Relaxed structures from a DFT study of these cases:
- HfCl4 adsorbed on β-Si3N4(0001) with 6.0 Si-H and 6.0 NH per nm²
- the reaction Si-H* + HfCl4 → Si-Cl* + HfHCl3 on β-Si3N4(0001) with 6.0 Si-H and 6.0 NH per nm²
- the reaction N-H* + HfCl4 → N-HfCl3* + HCl on β-Si3N4(0001) with 6.0 Si-H and 6.0 NH per nm²
- the reaction Si-H* + HfCl4 → Si-HfCl3* + HCl on β-Si3N4(0001) with 6.0 Si-H and 6.0 NH per nm²

They can include metastable forms and reference structures, such as a clean host or a free molecule. Learned potentials proposed many of the starting structures, and made any amorphous part.

A slab (Cl4H36HfN60Si45), relaxed in r2SCAN+rVV10 with the first 60 atoms held:
146
Lattice="13.1581 0 0 -6.5791 11.3953 0 0 0 27.5" pbc="T T F"
H 10.907 0.976 6
H 6.859 1.361 6
H 1.971 1.461 6
H 4.328 4.775 6
H 0.28 5.159 6
H 8.55 5.26 6
H -2.251 8.573 6
H 6.859 8.958 6
H 1.971 9.058 6
H 4.546 1.866 6.36
H -0.657 2.727 6.36
H 9.268 3.005 6.359
H -2.033 5.664 6.36
H 5.922 6.525 6.36
H 2.69 6.803 6.359
H 4.546 9.463 6.36
H -0.657 10.323 6.36
H -3.89 10.602 6.359
N 8.772 0 7.197
Si 10.487 0.212 7.197
Si 7.731 1.378 7.197
Si 1.52 2.207 7.197
N -0.203 2.392 7.197
N 4.609 2.426 7.197
N 8.752 2.779 7.197
N 2.193 3.798 7.197
Si 3.908 4.011 7.197
Si 1.152 5.177 7.197
Si 8.099 6.006 7.197
N -1.97 6.225 7.197
N 6.376 6.19 7.197
N 2.173 6.577 7.197
N -4.386 7.597 7.197
Si -2.672 7.809 7.197
Si 7.731 8.975 7.197
Si 1.52 9.804 7.197
N -0.203 9.989 7.197
N 4.609 10.023 7.197
N -4.406 10.375 7.197
N 4.386 0 8.649
N 10.985 1.02 8.649
N 1.97 1.372 8.649
N 6.782 1.406 8.649
Si 5.059 1.591 8.649
Si -1.152 2.42 8.649
Si 9.251 3.586 8.649
N -2.193 3.798 8.649
N 4.406 4.818 8.649
N 0.203 5.205 8.649
N 8.549 5.171 8.649
Si -1.52 5.39 8.649
Si 5.427 6.218 8.649
Si 2.672 7.384 8.649
N 4.386 7.597 8.649
N -2.173 8.617 8.649
N 1.97 8.969 8.649
N 6.782 9.003 8.649
Si 5.059 9.188 8.649
Si -1.152 10.017 8.649
Si -3.908 11.183 8.649
N 8.772 -0.001 10.111
Si 10.489 0.202 10.094
Si 7.74 1.387 10.094
Si 1.51 2.212 10.094
N -0.218 2.394 10.103
N 4.616 2.412 10.104
N 8.762 2.791 10.105
N 2.193 3.8 10.111
Si 3.909 4 10.095
Si 1.16 5.185 10.094
Si 8.088 6.01 10.095
N -1.965 6.212 10.104
N 6.36 6.19 10.103
N 2.18 6.591 10.102
N -4.388 7.597 10.109
Si -2.672 7.798 10.093
Si 7.738 8.983 10.095
Si 1.509 9.809 10.09
N -0.218 9.989 10.106
N 4.612 10.008 10.104
N -4.398 10.388 10.104
N 10.964 1.025 11.532
N 1.984 1.391 11.533
N 6.792 1.386 11.533
N 4.385 4.818 11.534
N 0.215 5.194 11.533
N 8.56 5.19 11.534
N -2.198 8.619 11.53
N 1.978 8.981 11.537
N 6.789 8.984 11.533
Si 5.076 1.589 11.568
Si -1.159 2.409 11.568
Si 9.245 3.606 11.569
Si -1.501 5.394 11.572
Si 5.419 6.202 11.569
Si 2.665 7.39 11.57
Si 5.074 9.184 11.568
Si -1.168 9.999 11.566
Si -3.918 11.198 11.569
N 4.386 -0.001 11.683
N -2.19 3.802 11.682
N 4.384 7.593 11.678
N 4.594 10.083 12.95
Si 10.482 0.254 13.005
Si 7.699 1.361 13.007
Si 1.563 2.197 13.008
N -0.143 2.364 12.952
N 4.609 2.487 12.954
N 8.701 2.747 12.953
Si 3.902 4.047 13.009
Si 1.123 5.143 13.007
Si 8.137 5.996 13.01
N 6.431 6.164 12.955
N -1.97 6.299 12.955
N 2.126 6.54 12.962
Si -2.689 7.855 13.008
Si 7.697 8.946 13.009
Si 1.548 9.827 12.971
N -0.15 9.955 12.958
N -4.463 10.339 12.951
N 8.772 0.007 13.134
N 2.198 3.798 13.155
N 8.768 7.598 13.153
H 2.761 6.656 13.745
H 4.567 1.935 13.801
H -0.596 2.694 13.795
H 9.183 3 13.806
H -1.983 5.758 13.81
H 5.973 6.489 13.797
H 4.61 9.543 13.807
H -0.6 10.287 13.801
H -3.969 10.582 13.8
H 10.939 1.032 14.176
H 2.009 1.396 14.169
H 6.791 1.362 14.173
H 4.37 4.836 14.168
H 0.195 5.132 14.155
H 8.585 5.196 14.171
H -2.228 8.657 14.161
H 1.993 9.024 14.182
H 6.781 8.964 14.169
Cl 4.08 7.768 15.641
Cl 0.076 7.602 15.879
Hf 2.051 8.665 16.423
Cl 1.869 10.969 16.47
Cl 2.247 8.167 18.666

A slab (Cl4H36HfN60Si45), relaxed in r2SCAN+rVV10 with the first 60 atoms held:
146
Lattice="13.1581 0 0 -6.5791 11.3953 0 0 0 27.5" pbc="T T F"
H 10.907 0.976 6
H 6.859 1.361 6
H 1.971 1.461 6
H 4.328 4.775 6
H 0.28 5.159 6
H 8.55 5.26 6
H -2.251 8.573 6
H 6.859 8.958 6
H 1.971 9.058 6
H 4.546 1.866 6.36
H -0.657 2.727 6.36
H 9.268 3.005 6.359
H -2.033 5.664 6.36
H 5.922 6.525 6.36
H 2.69 6.803 6.359
H 4.546 9.463 6.36
H -0.657 10.323 6.36
H -3.89 10.602 6.359
N 8.772 0 7.197
Si 10.487 0.212 7.197
Si 7.731 1.378 7.197
Si 1.52 2.207 7.197
N -0.203 2.392 7.197
N 4.609 2.426 7.197
N 8.752 2.779 7.197
N 2.193 3.798 7.197
Si 3.908 4.011 7.197
Si 1.152 5.177 7.197
Si 8.099 6.006 7.197
N -1.97 6.225 7.197
N 6.376 6.19 7.197
N 2.173 6.577 7.197
N -4.386 7.597 7.197
Si -2.672 7.809 7.197
Si 7.731 8.975 7.197
Si 1.52 9.804 7.197
N -0.203 9.989 7.197
N 4.609 10.023 7.197
N -4.406 10.375 7.197
N 4.386 0 8.649
N 10.985 1.02 8.649
N 1.97 1.372 8.649
N 6.782 1.406 8.649
Si 5.059 1.591 8.649
Si -1.152 2.42 8.649
Si 9.251 3.586 8.649
N -2.193 3.798 8.649
N 4.406 4.818 8.649
N 0.203 5.205 8.649
N 8.549 5.171 8.649
Si -1.52 5.39 8.649
Si 5.427 6.218 8.649
Si 2.672 7.384 8.649
N 4.386 7.597 8.649
N -2.173 8.617 8.649
N 1.97 8.969 8.649
N 6.782 9.003 8.649
Si 5.059 9.188 8.649
Si -1.152 10.017 8.649
Si -3.908 11.183 8.649
N 8.766 0.003 10.119
Si 10.487 0.198 10.095
Si 7.739 1.39 10.089
Si 1.511 2.214 10.093
N -0.217 2.391 10.105
N 4.623 2.409 10.122
N 8.758 2.791 10.105
N 2.2 3.799 10.105
Si 3.916 3.997 10.095
Si 1.162 5.182 10.092
Si 8.091 6.015 10.088
N -1.959 6.216 10.1
N 6.363 6.187 10.102
N 2.187 6.584 10.103
N -4.384 7.6 10.102
Si -2.668 7.802 10.096
Si 7.739 8.982 10.094
Si 1.508 9.805 10.096
N -0.217 10 10.102
N 4.61 10.006 10.105
N -4.401 10.39 10.099
N 10.959 1.018 11.534
N 1.99 1.398 11.535
N 6.792 1.414 11.55
N 4.42 4.786 11.545
N 0.214 5.175 11.527
N 8.575 5.197 11.516
N -2.191 8.627 11.528
N 1.99 8.982 11.532
N 6.792 8.978 11.528
Si 5.081 1.584 11.59
Si -1.174 2.407 11.561
Si 9.245 3.615 11.562
Si -1.501 5.391 11.564
Si 5.438 6.197 11.578
Si 2.67 7.393 11.568
Si 5.08 9.174 11.566
Si -1.159 10.007 11.57
Si -3.925 11.192 11.566
N 4.381 0.01 11.671
N -2.195 3.802 11.666
N 4.392 7.581 11.678
N 6.466 6.159 12.948
N -1.963 6.292 12.943
N 2.129 6.522 12.946
N -0.136 9.98 12.94
N -4.473 10.35 12.945
Si 10.5 0.241 13.015
Si 7.764 1.338 12.968
Si 1.514 2.185 13.003
N -0.177 2.363 12.955
N 8.707 2.749 12.951
Si 3.872 4.07 13.015
Si 1.12 5.137 13.002
Si 8.177 6.01 12.995
Si -2.666 7.857 13.011
Si 7.704 8.949 13.006
Si 1.558 9.781 13.009
N 4.611 10.074 12.951
N 4.597 2.426 13.115
N 2.185 3.775 13.125
N -4.371 7.614 13.133
N 2.209 11.385 13.155
H 3.875 1.787 13.466
H -0.638 2.644 13.81
H 9.119 3.053 13.824
H -1.988 5.753 13.798
H 6.004 6.356 13.826
H 2.599 6.781 13.804
H 4.622 9.54 13.81
H -0.614 10.252 13.796
H -3.944 10.575 13.783
H 4.336 4.896 14.135
H 8.705 5.219 14.116
H 10.963 1.02 14.18
H 6.838 1.309 14.158
H 1.985 1.39 14.154
H 0.216 5.144 14.169
H -2.182 8.619 14.171
H 2.003 8.986 14.171
H 6.788 8.95 14.165
Cl -2.179 11.295 15.161
Cl 6.732 4.027 15.439
Hf 5.422 2.072 15.508
Cl 3.505 3.015 16.431
Cl 6.722 1.162 17.213

A slab (Cl4H36HfN60Si45), relaxed in r2SCAN+rVV10 with the first 60 atoms held:
146
Lattice="13.1581 0 0 -6.5791 11.3953 0 0 0 27.5" pbc="T T F"
H 10.907 0.976 6
H 6.859 1.361 6
H 1.971 1.461 6
H 4.328 4.775 6
H 0.28 5.159 6
H 8.55 5.26 6
H -2.251 8.573 6
H 6.859 8.958 6
H 1.971 9.058 6
H 4.546 1.866 6.36
H -0.657 2.727 6.36
H 9.268 3.005 6.359
H -2.033 5.664 6.36
H 5.922 6.525 6.36
H 2.69 6.803 6.359
H 4.546 9.463 6.36
H -0.657 10.323 6.36
H -3.89 10.602 6.359
N 8.772 0 7.197
Si 10.487 0.212 7.197
Si 7.731 1.378 7.197
Si 1.52 2.207 7.197
N -0.203 2.392 7.197
N 4.609 2.426 7.197
N 8.752 2.779 7.197
N 2.193 3.798 7.197
Si 3.908 4.011 7.197
Si 1.152 5.177 7.197
Si 8.099 6.006 7.197
N -1.97 6.225 7.197
N 6.376 6.19 7.197
N 2.173 6.577 7.197
N -4.386 7.597 7.197
Si -2.672 7.809 7.197
Si 7.731 8.975 7.197
Si 1.52 9.804 7.197
N -0.203 9.989 7.197
N 4.609 10.023 7.197
N -4.406 10.375 7.197
N 4.386 0 8.649
N 10.985 1.02 8.649
N 1.97 1.372 8.649
N 6.782 1.406 8.649
Si 5.059 1.591 8.649
Si -1.152 2.42 8.649
Si 9.251 3.586 8.649
N -2.193 3.798 8.649
N 4.406 4.818 8.649
N 0.203 5.205 8.649
N 8.549 5.171 8.649
Si -1.52 5.39 8.649
Si 5.427 6.218 8.649
Si 2.672 7.384 8.649
N 4.386 7.597 8.649
N -2.173 8.617 8.649
N 1.97 8.969 8.649
N 6.782 9.003 8.649
Si 5.059 9.188 8.649
Si -1.152 10.017 8.649
Si -3.908 11.183 8.649
N 8.772 0 10.142
Si 10.49 0.201 10.097
Si 7.739 1.387 10.097
Si 1.508 2.211 10.096
N -0.223 2.385 10.107
N 4.627 2.414 10.107
N 8.757 2.791 10.098
N 2.193 3.798 10.109
Si 3.911 3.999 10.096
Si 1.16 5.186 10.096
Si 8.088 6.011 10.093
N -1.963 6.212 10.103
N 6.36 6.189 10.103
N 2.177 6.597 10.107
N -4.386 7.597 10.107
Si -2.671 7.797 10.093
Si 7.741 8.983 10.093
Si 1.508 9.807 10.097
N -0.217 9.989 10.098
N 4.615 10.012 10.098
N -4.399 10.389 10.103
N 10.942 1.024 11.544
N 1.98 1.391 11.534
N 6.801 1.368 11.544
N 4.384 4.818 11.534
N 0.214 5.186 11.534
N 8.561 5.19 11.53
N -2.196 8.618 11.53
N 1.994 9.004 11.544
N 6.793 8.983 11.53
Si 5.077 1.585 11.573
Si -1.166 2.408 11.573
Si 9.245 3.607 11.556
Si -1.501 5.392 11.569
Si 5.42 6.2 11.569
Si 2.668 7.403 11.573
Si 5.079 9.182 11.555
Si -1.167 10.002 11.556
Si -3.92 11.198 11.569
N 4.383 -0.001 11.674
N -2.193 3.802 11.674
N 4.388 7.595 11.674
N 8.716 2.73 12.925
N -0.143 9.982 12.925
N 4.585 10.079 12.925
Si 10.503 0.25 13.028
Si 7.691 1.374 13.028
Si 1.559 2.197 13.01
N -0.148 2.365 12.954
N 4.606 2.488 12.954
Si 3.897 4.05 13.01
Si 1.123 5.148 13.01
Si 8.142 5.994 13.009
N 6.436 6.161 12.952
N -1.975 6.292 12.951
N 2.121 6.543 12.954
Si -2.683 7.854 13.009
Si 7.698 8.944 13.009
Si 1.544 9.772 13.028
N -4.462 10.338 12.952
N 2.193 3.798 13.154
N -4.386 7.597 13.155
N 8.772 0 13.397
H 4.558 1.937 13.801
H -0.601 2.684 13.801
H 9.193 2.982 13.781
H -2.01 5.743 13.801
H 5.978 6.465 13.802
H 2.623 6.777 13.801
H 4.566 9.54 13.781
H -0.6 10.268 13.782
H -3.968 10.581 13.801
H 11.02 1.031 14.166
H 2.004 1.396 14.17
H 6.755 1.431 14.166
H 4.368 4.836 14.17
H 0.206 5.163 14.17
H 8.589 5.185 14.164
H -2.205 8.644 14.164
H 1.962 8.934 14.166
H 6.774 8.962 14.164
Cl 9.123 2.31 16.081
Cl 4.02 9.934 16.08
Cl 0.017 10.544 16.081
Hf 2.194 11.394 16.208
Cl 2.196 11.393 18.521

A slab (Cl4H36HfN60Si45), relaxed in r2SCAN+rVV10 with the first 60 atoms held:
146
Lattice="13.1581 0 0 -6.5791 11.3953 0 0 0 27.5" pbc="T T F"
H 10.907 0.976 6
H 6.859 1.361 6
H 1.971 1.461 6
H 4.328 4.775 6
H 0.28 5.159 6
H 8.55 5.26 6
H -2.251 8.573 6
H 6.859 8.958 6
H 1.971 9.058 6
H 4.546 1.866 6.36
H -0.657 2.727 6.36
H 9.268 3.005 6.359
H -2.033 5.664 6.36
H 5.922 6.525 6.36
H 2.69 6.803 6.359
H 4.546 9.463 6.36
H -0.657 10.323 6.36
H -3.89 10.602 6.359
N 8.772 0 7.197
Si 10.487 0.212 7.197
Si 7.731 1.378 7.197
Si 1.52 2.207 7.197
N -0.203 2.392 7.197
N 4.609 2.426 7.197
N 8.752 2.779 7.197
N 2.193 3.798 7.197
Si 3.908 4.011 7.197
Si 1.152 5.177 7.197
Si 8.099 6.006 7.197
N -1.97 6.225 7.197
N 6.376 6.19 7.197
N 2.173 6.577 7.197
N -4.386 7.597 7.197
Si -2.672 7.809 7.197
Si 7.731 8.975 7.197
Si 1.52 9.804 7.197
N -0.203 9.989 7.197
N 4.609 10.023 7.197
N -4.406 10.375 7.197
N 4.386 0 8.649
N 10.985 1.02 8.649
N 1.97 1.372 8.649
N 6.782 1.406 8.649
Si 5.059 1.591 8.649
Si -1.152 2.42 8.649
Si 9.251 3.586 8.649
N -2.193 3.798 8.649
N 4.406 4.818 8.649
N 0.203 5.205 8.649
N 8.549 5.171 8.649
Si -1.52 5.39 8.649
Si 5.427 6.218 8.649
Si 2.672 7.384 8.649
N 4.386 7.597 8.649
N -2.173 8.617 8.649
N 1.97 8.969 8.649
N 6.782 9.003 8.649
Si 5.059 9.188 8.649
Si -1.152 10.017 8.649
Si -3.908 11.183 8.649
N 8.772 0.001 10.111
Si 10.488 0.202 10.095
Si 7.739 1.386 10.094
Si 1.509 2.211 10.094
N -0.218 2.392 10.103
N 4.615 2.414 10.103
N 8.757 2.795 10.103
N 2.192 3.798 10.11
Si 3.907 3.999 10.093
Si 1.16 5.184 10.094
Si 8.089 6.01 10.095
N -1.967 6.211 10.102
N 6.362 6.188 10.103
N 2.181 6.59 10.104
N 8.771 7.596 10.115
Si -2.67 7.8 10.094
Si 7.739 8.984 10.095
Si 1.51 9.809 10.095
N -0.218 9.989 10.104
N 4.617 10.01 10.104
N -4.398 10.388 10.104
N 10.962 1.022 11.534
N 1.982 1.391 11.533
N 6.791 1.389 11.53
N 4.38 4.819 11.532
N 0.212 5.184 11.532
N 8.563 5.189 11.546
N -2.202 8.623 11.531
N 1.984 8.989 11.533
N 6.793 8.983 11.536
Si 5.077 1.593 11.569
Si -1.16 2.404 11.569
Si 9.246 3.596 11.569
Si -1.502 5.388 11.565
Si 5.411 6.201 11.562
Si 2.662 7.401 11.569
Si 5.076 9.188 11.57
Si -1.161 10.004 11.568
Si -3.914 11.201 11.567
N 4.387 0.002 11.681
N -2.193 3.797 11.68
N 4.386 7.597 11.68
N 6.428 6.159 12.946
N -1.981 6.291 12.941
Si 10.475 0.254 13.009
Si 7.697 1.348 13.006
Si 1.561 2.198 13.009
N -0.145 2.364 12.953
N 4.605 2.494 12.952
N 8.696 2.744 12.951
Si 3.895 4.054 13.009
Si 1.121 5.147 13.008
Si 8.124 6.021 12.992
N 2.118 6.541 12.952
Si -2.678 7.854 13.008
Si 7.697 8.957 13.013
Si 1.561 9.795 13.008
N -0.145 9.959 12.951
N 4.605 10.088 12.954
N -4.455 10.341 12.952
N 8.772 0.002 13.157
N 2.192 3.8 13.157
N -4.388 7.601 13.174
H 4.577 1.947 13.802
H -0.602 2.678 13.799
H 9.241 2.927 13.784
H -1.943 5.773 13.81
H 5.979 6.491 13.79
H 2.613 6.784 13.801
H 4.566 9.538 13.802
H -0.601 10.274 13.798
H -3.958 10.585 13.799
H 10.944 1.043 14.169
H 2.008 1.397 14.17
H 6.769 1.35 14.156
H 4.369 4.841 14.169
H 0.201 5.163 14.168
H 8.543 5.224 14.223
H -2.207 8.645 14.163
H 2.007 8.994 14.17
H 6.781 8.974 14.171
Cl -2.541 6.216 16.235
Cl 6.644 6.612 16.243
Cl 8.374 3.036 16.258
Hf 8.524 5.31 16.664
Cl 8.523 5.335 18.965

A slab (Cl4H36HfN60Si45), relaxed in r2SCAN+rVV10 with the first 60 atoms held:
146
Lattice="13.1581 0 0 -6.5791 11.3953 0 0 0 27.5" pbc="T T F"
H 10.907 0.976 6
H 6.859 1.361 6
H 1.971 1.461 6
H 4.328 4.775 6
H 0.28 5.159 6
H 8.55 5.26 6
H -2.251 8.573 6
H 6.859 8.958 6
H 1.971 9.058 6
H 4.546 1.866 6.36
H -0.657 2.727 6.36
H 9.268 3.005 6.359
H -2.033 5.664 6.36
H 5.922 6.525 6.36
H 2.69 6.803 6.359
H 4.546 9.463 6.36
H -0.657 10.323 6.36
H -3.89 10.602 6.359
N 8.772 0 7.197
Si 10.487 0.212 7.197
Si 7.731 1.378 7.197
Si 1.52 2.207 7.197
N -0.203 2.392 7.197
N 4.609 2.426 7.197
N 8.752 2.779 7.197
N 2.193 3.798 7.197
Si 3.908 4.011 7.197
Si 1.152 5.177 7.197
Si 8.099 6.006 7.197
N -1.97 6.225 7.197
N 6.376 6.19 7.197
N 2.173 6.577 7.197
N -4.386 7.597 7.197
Si -2.672 7.809 7.197
Si 7.731 8.975 7.197
Si 1.52 9.804 7.197
N -0.203 9.989 7.197
N 4.609 10.023 7.197
N -4.406 10.375 7.197
N 4.386 0 8.649
N 10.985 1.02 8.649
N 1.97 1.372 8.649
N 6.782 1.406 8.649
Si 5.059 1.591 8.649
Si -1.152 2.42 8.649
Si 9.251 3.586 8.649
N -2.193 3.798 8.649
N 4.406 4.818 8.649
N 0.203 5.205 8.649
N 8.549 5.171 8.649
Si -1.52 5.39 8.649
Si 5.427 6.218 8.649
Si 2.672 7.384 8.649
N 4.386 7.597 8.649
N -2.173 8.617 8.649
N 1.97 8.969 8.649
N 6.782 9.003 8.649
Si 5.059 9.188 8.649
Si -1.152 10.017 8.649
Si -3.908 11.183 8.649
N 8.772 0 10.108
Si 10.488 0.2 10.093
Si 7.741 1.386 10.093
Si 1.508 2.21 10.097
N -0.217 2.392 10.098
N 4.615 2.415 10.098
N 8.76 2.791 10.103
N 2.193 3.799 10.142
Si 3.911 3.999 10.097
Si 1.16 5.186 10.097
Si 8.087 6.009 10.096
N -1.954 6.212 10.107
N 6.356 6.183 10.107
N 2.179 6.588 10.098
N -4.386 7.597 10.109
Si -2.668 7.798 10.096
Si 7.739 8.984 10.096
Si 1.508 9.809 10.093
N -0.219 9.989 10.103
N 4.616 10.01 10.103
N -4.403 10.396 10.107
N 10.963 1.021 11.53
N 1.994 1.408 11.544
N 6.793 1.387 11.53
N 4.363 4.822 11.544
N 0.222 5.166 11.544
N 8.559 5.189 11.534
N -2.195 8.617 11.534
N 1.981 8.988 11.53
N 6.793 8.985 11.534
Si 5.079 1.585 11.556
Si -1.167 2.405 11.556
Si 9.239 3.601 11.569
Si -1.502 5.384 11.573
Si 5.413 6.206 11.573
Si 2.666 7.405 11.556
Si 5.078 9.191 11.569
Si -1.159 9.999 11.569
Si -3.912 11.201 11.573
N 10.962 3.797 11.674
N 4.386 7.6 11.674
N -2.191 11.393 11.675
N -0.143 2.386 12.925
N 4.584 2.482 12.925
N 2.137 6.528 12.925
Si 10.475 0.256 13.009
Si 7.698 1.347 13.009
Si 1.544 2.175 13.028
N 8.697 2.741 12.952
Si 3.923 4.049 13.028
Si 1.111 5.172 13.028
Si 8.138 5.996 13.009
N 6.431 6.162 12.954
N -1.973 6.287 12.954
Si -2.682 7.849 13.009
Si 7.702 8.947 13.009
Si 1.563 9.792 13.009
N -0.144 9.96 12.952
N 4.604 10.09 12.952
N -4.458 10.342 12.953
N 8.772 0 13.155
N -4.386 7.597 13.153
N 2.193 3.799 13.397
H 4.562 1.942 13.781
H -0.6 2.673 13.782
H 9.195 2.98 13.8
H -2.024 5.734 13.801
H 5.978 6.483 13.8
H 2.615 6.78 13.781
H 4.562 9.539 13.8
H -0.599 10.273 13.8
H -3.955 10.575 13.801
H 10.952 1.047 14.164
H 1.964 1.337 14.165
H 6.775 1.365 14.163
H 4.44 4.831 14.166
H 0.176 5.228 14.166
H 8.583 5.195 14.17
H -2.211 8.634 14.17
H 2.01 8.984 14.164
H 6.786 8.961 14.17
Cl 4.021 2.341 16.084
Cl 0.02 2.943 16.084
Cl 2.543 6.111 16.083
Hf 2.195 3.799 16.211
Cl 2.194 3.801 18.524

A slab (Cl4H36HfN60Si45), relaxed in r2SCAN+rVV10 with the first 60 atoms held:
146
Lattice="13.1581 0 0 -6.5791 11.3953 0 0 0 27.5" pbc="T T F"
H 10.907 0.976 6
H 6.859 1.361 6
H 1.971 1.461 6
H 4.328 4.775 6
H 0.28 5.159 6
H 8.55 5.26 6
H -2.251 8.573 6
H 6.859 8.958 6
H 1.971 9.058 6
H 4.546 1.866 6.36
H -0.657 2.727 6.36
H 9.268 3.005 6.359
H -2.033 5.664 6.36
H 5.922 6.525 6.36
H 2.69 6.803 6.359
H 4.546 9.463 6.36
H -0.657 10.323 6.36
H -3.89 10.602 6.359
N 8.772 0 7.197
Si 10.487 0.212 7.197
Si 7.731 1.378 7.197
Si 1.52 2.207 7.197
N -0.203 2.392 7.197
N 4.609 2.426 7.197
N 8.752 2.779 7.197
N 2.193 3.798 7.197
Si 3.908 4.011 7.197
Si 1.152 5.177 7.197
Si 8.099 6.006 7.197
N -1.97 6.225 7.197
N 6.376 6.19 7.197
N 2.173 6.577 7.197
N -4.386 7.597 7.197
Si -2.672 7.809 7.197
Si 7.731 8.975 7.197
Si 1.52 9.804 7.197
N -0.203 9.989 7.197
N 4.609 10.023 7.197
N -4.406 10.375 7.197
N 4.386 0 8.649
N 10.985 1.02 8.649
N 1.97 1.372 8.649
N 6.782 1.406 8.649
Si 5.059 1.591 8.649
Si -1.152 2.42 8.649
Si 9.251 3.586 8.649
N -2.193 3.798 8.649
N 4.406 4.818 8.649
N 0.203 5.205 8.649
N 8.549 5.171 8.649
Si -1.52 5.39 8.649
Si 5.427 6.218 8.649
Si 2.672 7.384 8.649
N 4.386 7.597 8.649
N -2.173 8.617 8.649
N 1.97 8.969 8.649
N 6.782 9.003 8.649
Si 5.059 9.188 8.649
Si -1.152 10.017 8.649
Si -3.908 11.183 8.649
N 8.772 0.001 10.11
Si 10.488 0.202 10.094
Si 7.739 1.386 10.094
Si 1.51 2.211 10.095
N -0.218 2.397 10.102
N 4.615 2.413 10.104
N 8.759 2.792 10.104
N 2.192 3.8 10.116
Si 3.91 3.999 10.095
Si 1.159 5.185 10.096
Si 8.088 6.009 10.095
N -1.959 6.211 10.104
N 6.36 6.19 10.104
N 2.18 6.59 10.104
N -4.386 7.596 10.109
Si -2.67 7.797 10.092
Si 7.739 8.982 10.094
Si 1.509 9.81 10.093
N -0.217 9.991 10.103
N 4.616 10.01 10.104
N -4.399 10.388 10.103
N 10.962 1.024 11.532
N 1.989 1.393 11.533
N 6.792 1.386 11.533
N 4.383 4.819 11.534
N 0.213 5.189 11.548
N 8.561 5.189 11.534
N -2.193 8.617 11.527
N 1.984 8.99 11.532
N 6.792 8.982 11.533
Si 5.077 1.585 11.566
Si -1.162 2.407 11.565
Si 9.24 3.601 11.569
Si -1.508 5.392 11.573
Si 5.418 6.203 11.569
Si 2.666 7.407 11.563
Si 5.078 9.189 11.569
Si -1.159 10 11.568
Si -3.915 11.198 11.568
N -2.195 3.801 11.682
N 4.387 7.597 11.68
N -2.192 11.392 11.68
N -0.141 2.373 12.939
Si 10.476 0.255 13.008
Si 7.701 1.347 13.009
Si 1.559 2.193 13.008
N 4.603 2.483 12.95
N 8.698 2.742 12.953
Si 3.91 4.047 13.011
Si 1.155 5.151 12.993
Si 8.138 5.995 13.008
N 6.433 6.161 12.954
N -1.973 6.295 12.957
N 2.125 6.55 12.952
Si -2.686 7.859 13.003
Si 7.7 8.945 13.008
Si 1.563 9.793 13.01
N -0.143 9.955 12.951
N 4.605 10.09 12.951
N -4.462 10.34 12.951
N 8.773 0 13.156
N 2.198 3.799 13.172
N -4.387 7.596 13.156
H 4.576 1.936 13.801
H -0.605 2.619 13.805
H 9.203 2.976 13.798
H -2.101 5.726 13.785
H 5.976 6.475 13.8
H 2.649 6.762 13.791
H 4.571 9.541 13.801
H -0.606 10.241 13.805
H -3.956 10.572 13.796
H -2.229 8.679 14.142
H 10.949 1.043 14.167
H 2.001 1.395 14.172
H 6.784 1.362 14.169
H 4.393 4.829 14.164
H 0.256 5.194 14.222
H 8.589 5.195 14.169
H 2.008 8.989 14.17
H 6.783 8.958 14.169
Cl -0.44 3.074 16.198
Cl 2.544 5.787 16.243
Cl -1.201 6.903 16.218
Hf 0.326 5.228 16.647
Cl 0.321 5.187 18.948
